Relaxed structures: MgAg2SnTe3Se

The Se and Te atoms of MgAg2SnTe3Se were arranged in different patterns on the sites that they share. All patterns used one cell of 16 atoms with 8 of these sites, and the atoms and the lattice relaxed.

MgAg2SnTe3Se (Cm), Cm order with 50% unlike pairs, relaxed in r2SCAN (VASP):
{"group": "Cm", "cell": {"a": 8.875, "b": 8.971, "c": 7.783, "beta": 124.45}, "sites": [["Ag", "4b", 0.0046, 0.2632, 0.5105], ["Mg", "2a", 0.4808, 0.5, 0.9837], ["Se", "2a", 0.1252, 0.5, 0.7581], ["Sn", "2a", 0.0074, 0.5, 0.997], ["Te", "2a", 0.1263, 0, 0.7386], ["Te", "4b", 0.1256, 0.2493, 0.2507]]}

MgAg2SnTe3Se (Cm), Cm order with 50% unlike pairs, relaxed in PBEsol (VASP):
{"group": "Cm", "cell": {"a": 8.864, "b": 8.939, "c": 7.664, "beta": 124.96}, "sites": [["Ag", "4b", 0.0032, 0.2625, 0.5108], ["Mg", "2a", 0.4811, 0.5, 0.9824], ["Se", "2a", 0.1227, 0.5, 0.7504], ["Sn", "2a", 0.0091, 0.5, 0.9975], ["Te", "2a", 0.125, 0, 0.7336], ["Te", "4b", 0.1279, 0.2486, 0.2573]]}

MgAg2SnTe3Se (Cm), relaxed in r2SCAN (VASP):
{"group": "Cm", "cell": {"a": 8.872, "b": 8.976, "c": 7.782, "beta": 124.44}, "sites": [["Ag", "4b", 0.0046, 0.2631, 0.5107], ["Mg", "2a", 0.4808, 0.5, 0.9838], ["Se", "2a", 0.1252, 0.5, 0.758], ["Sn", "2a", 0.0074, 0.5, 0.997], ["Te", "2a", 0.1262, 0, 0.7386], ["Te", "4b", 0.1255, 0.2494, 0.2506]]}

MgAg2SnTe3Se (Ama2), relaxed in PBEsol (VASP):
{"group": "Ama2", "cell": {"a": 8.937, "b": 8.851, "c": 12.587}, "sites": [["Ag", "4a", 0, 0, 0.0165], ["Ag", "4a", 0, 0, 0.494], ["Mg", "4b", 0.25, 0.2696, 0.7422], ["Se", "4b", 0.25, 0.0134, 0.1258], ["Sn", "4b", 0.25, 0.2522, 0.2484], ["Te", "4b", 0.25, 0.0043, 0.6164], ["Te", "8c", 0.0013, 0.2428, 0.8783]]}

MgAg2SnTe3Se (Amm2), Cm order with 42% unlike pairs, relaxed in PBEsol (VASP):
{"group": "Amm2", "cell": {"a": 8.85, "b": 8.944, "c": 12.581}, "sites": [["Ag", "8f", 0.2514, 0.236, 0.7443], ["Mg", "2a", 0, 0, 0.0033], ["Mg", "2b", 0.5, 0, 0.5135], ["Se", "4c", 0.2426, 0, 0.6235], ["Sn", "2a", 0, 0, 0.5031], ["Sn", "2b", 0.5, 0, 0.0002], ["Te", "4c", 0.2524, 0, 0.1348], ["Te", "4d", 0, 0.2497, 0.8708], ["Te", "4e", 0.5, 0.2484, 0.3722]]}
